Relaxed surfaces of PdSbO4 (P21/c)

Miller indices refer to the conventional cell with roughly a = 5.7 Å, b = 4.7 Å, c = 5.6 Å, beta = 111.5°. A slab's termination, or an adsorbate's site, needn't be the most stable one. Unless it was free, the lattice is the bulk crystal's, which may come from another functional.

A (11-1) slab (64 O, 16 Pd and 16 Sb atoms), relaxed in r2SCAN:
96
Lattice="7.3316 0 0 -2.1153 11.4336 0 0 0 26.9591" pbc="T T F"
O 4.936 2.724 7.123
O 0.212 8.44 7.123
O 6.158 5.645 7.154
O 1.435 11.362 7.154
O 3.632 5.068 8.202
O -1.092 10.785 8.202
O 6.073 0.413 8.303
Pd 0.569 1.354 8.264
O 2.398 2.309 8.298
O 0.126 3.364 8.29
Sb 5.537 4.193 8.278
O 1.349 6.129 8.303
Pd 3.178 7.07 8.264
O 5.006 8.026 8.298
O 2.734 9.08 8.29
Sb 0.814 9.91 8.278
Pd 4.237 1.367 8.382
Pd -0.487 7.084 8.382
Sb 1.886 4.219 8.606
Sb 4.494 9.936 8.606
O 4.879 2.866 9.628
O 0.155 8.583 9.628
O 6.153 5.57 9.683
O 1.429 11.287 9.683
O 1.929 4.275 10.517
O 4.537 9.992 10.517
O 0.507 1.367 10.676
O 3.115 7.084 10.676
O 5.369 0.7 11.715
O 3.068 1.847 11.694
Pd 4.846 2.783 11.747
Sb 6.15 5.642 11.71
O 0.645 6.417 11.715
O 5.676 7.564 11.694
Pd 0.122 8.5 11.747
Sb 1.426 11.359 11.71
O 6.622 3.723 11.783
O 4.328 4.861 11.783
O 1.899 9.439 11.783
O -0.396 10.578 11.783
Pd 1.175 2.772 11.893
Sb 2.5 5.679 11.885
Pd 3.783 8.489 11.893
Sb 5.108 11.396 11.885
O 1.878 4.268 13.092
O 4.486 9.985 13.092
O 0.464 1.293 13.247
O 3.072 7.01 13.247
O 6.186 5.707 13.712
O 1.463 11.424 13.712
O 4.773 2.732 13.867
O 0.049 8.449 13.867
Sb 4.15 1.322 15.074
Pd 5.475 4.229 15.067
Sb -0.573 7.039 15.074
Pd 0.752 9.945 15.067
O 6.005 0.584 15.245
Sb 0.501 1.358 15.249
O 2.323 2.14 15.176
O 0.028 3.278 15.176
Pd 1.805 4.218 15.212
O 1.281 6.3 15.245
Sb 3.109 7.075 15.249
O 4.931 7.857 15.176
O 2.636 8.995 15.176
Pd 4.413 9.934 15.212
O 3.583 5.154 15.265
O -1.141 10.87 15.265
O 6.144 5.634 16.283
O 1.42 11.35 16.283
O 4.721 2.725 16.442
O -0.002 8.442 16.442
O 0.497 1.43 17.276
O 1.772 4.134 17.331
O 3.106 7.147 17.276
O 4.38 9.851 17.331
Sb 4.765 2.782 18.353
Sb 0.041 8.498 18.353
Pd 2.414 5.633 18.577
Pd 5.022 11.35 18.577
O 5.301 0.871 18.657
Sb 1.113 2.808 18.681
O 6.525 3.637 18.669
O 4.252 4.691 18.661
Pd 6.081 5.647 18.695
O 0.578 6.588 18.657
Sb 3.721 8.524 18.681
O 1.801 9.354 18.669
O -0.471 10.408 18.661
Pd 1.357 11.364 18.695
O 3.019 1.932 18.758
O 5.627 7.649 18.758
O 0.492 1.355 19.805
O 1.715 4.277 19.836
O 3.1 7.072 19.805
O 4.323 9.994 19.836

A (010) slab (48 O, 12 Pd and 12 Sb atoms), relaxed in r2SCAN:
72
Lattice="5.5904 0 0 1.2506 10.5422 0 0 0 28.0626" pbc="T T F"
O 0.249 1.663 7.096
O 1.953 4.27 7.128
O 3.669 6.934 7.096
O 5.374 9.541 7.128
Sb 1.603 2.639 8.096
Pd 3.476 5.213 8.101
Sb 5.023 7.91 8.096
Pd 1.306 10.484 8.101
O 1.756 0.795 8.883
O 5.177 6.066 8.883
O 3.333 3.316 8.959
O 1.163 8.587 8.959
O 0.487 3.341 9.528
O 3.907 8.612 9.528
O 4.448 0.845 9.704
O 2.278 6.116 9.704
Pd 2.791 0.03 10.475
Sb 4.464 2.668 10.47
Pd 6.211 5.301 10.475
Sb 2.294 7.939 10.47
O 4.542 4.475 11.262
O 2.372 9.746 11.262
O 2.856 2.001 11.407
O 6.277 7.272 11.407
O 5.657 1.983 11.924
O 3.487 7.255 11.924
O 1.729 4.5 12.035
O 5.15 9.771 12.035
Pd 5.555 0.061 12.834
Sb 1.673 2.696 12.849
Pd 3.385 5.332 12.834
Sb 5.094 7.967 12.849
O 1.592 0.894 13.666
O 5.012 6.165 13.666
O 3.273 3.418 13.78
O 1.103 8.689 13.78
O 0.478 3.418 14.282
O 3.899 8.689 14.282
O 4.387 0.894 14.396
O 2.217 6.165 14.396
Pd 2.76 0.061 15.229
Sb 4.468 2.696 15.213
Pd 6.18 5.332 15.229
Sb 2.299 7.967 15.213
O 4.524 4.5 16.028
O 2.354 9.771 16.028
O 2.862 1.983 16.138
O 6.282 7.255 16.138
O 5.651 2.001 16.655
O 3.481 7.272 16.655
O 1.746 4.475 16.8
O 5.167 9.746 16.8
Pd 5.586 0.03 17.587
Sb 1.668 2.668 17.592
Pd 3.416 5.301 17.587
Sb 5.089 7.939 17.592
O 1.653 0.845 18.358
O 5.074 6.116 18.358
O 3.282 3.341 18.535
O 1.112 8.612 18.535
O 0.538 3.316 19.104
O 3.958 8.587 19.104
O 4.551 0.795 19.18
O 2.381 6.066 19.18
Sb 4.398 2.639 19.966
Pd 0.681 5.213 19.961
Sb 2.228 7.91 19.966
Pd 4.102 10.484 19.961
O 4.749 4.27 20.935
O 2.579 9.541 20.935
O 3.044 1.663 20.967
O 0.874 6.934 20.967

A (10-1) slab (48 O, 12 Pd and 12 Sb atoms), relaxed in r2SCAN:
72
Lattice="4.7434 0 0 0 12.5673 0 0 0 27.8624" pbc="T T F"
O 3.044 0.105 7.071
O 3.126 3.203 7.117
O 3.044 6.388 7.071
O 3.126 9.486 7.117
Pd 2.286 4.773 8.049
Pd 2.286 11.057 8.049
Sb 2.474 1.649 8.083
Sb 2.474 7.933 8.083
O 1.348 3.13 8.849
O 1.348 9.413 8.849
O 1.324 0.15 8.873
O 1.324 6.433 8.873
O 3.735 1.538 9.561
O 3.868 4.837 9.582
O 3.735 7.821 9.561
O 3.868 11.121 9.582
Sb 0.053 0.085 10.413
Pd 0.026 3.24 10.411
Sb 0.053 6.369 10.414
Pd 0.027 9.524 10.411
O 0.943 1.642 11.239
O 0.943 7.926 11.239
O 1.092 4.929 11.29
O 1.092 11.213 11.29
O 3.454 0.054 11.898
O 3.329 3.318 11.906
O 3.454 6.337 11.898
O 3.329 9.601 11.906
Pd 2.435 1.718 12.752
Sb 2.435 4.867 12.76
Pd 2.435 8.002 12.752
Sb 2.436 11.15 12.76
O 1.558 0.134 13.623
O 1.433 3.392 13.637
O 1.558 6.418 13.623
O 1.433 9.675 13.637
O 3.93 1.782 14.24
O 3.804 4.808 14.225
O 3.93 8.066 14.24
O 3.804 11.092 14.225
Pd 0.063 0.198 15.11
Sb 0.064 3.333 15.102
Pd 0.063 6.482 15.11
Sb 0.064 9.617 15.102
O 1.082 1.863 15.964
O 0.957 4.882 15.956
O 1.082 8.147 15.964
O 0.957 11.166 15.956
O 3.314 0.274 16.623
O 3.463 3.271 16.572
O 3.314 6.558 16.623
O 3.463 9.555 16.572
Sb 2.424 1.832 17.449
Sb 2.424 8.115 17.449
Pd 2.398 4.96 17.452
Pd 2.398 11.243 17.452
O 1.363 0.379 18.302
O 1.497 3.363 18.281
O 1.363 6.663 18.302
O 1.497 9.647 18.281
O 3.695 1.767 18.99
O 3.72 5.071 19.013
O 3.695 8.05 18.99
O 3.719 11.354 19.013
Sb 0.102 0.267 19.779
Pd 4.658 3.427 19.813
Sb 0.102 6.551 19.779
Pd 4.658 9.71 19.813
O 0.754 4.998 20.745
O 0.754 11.281 20.745
O 0.672 1.812 20.791
O 0.672 8.096 20.791
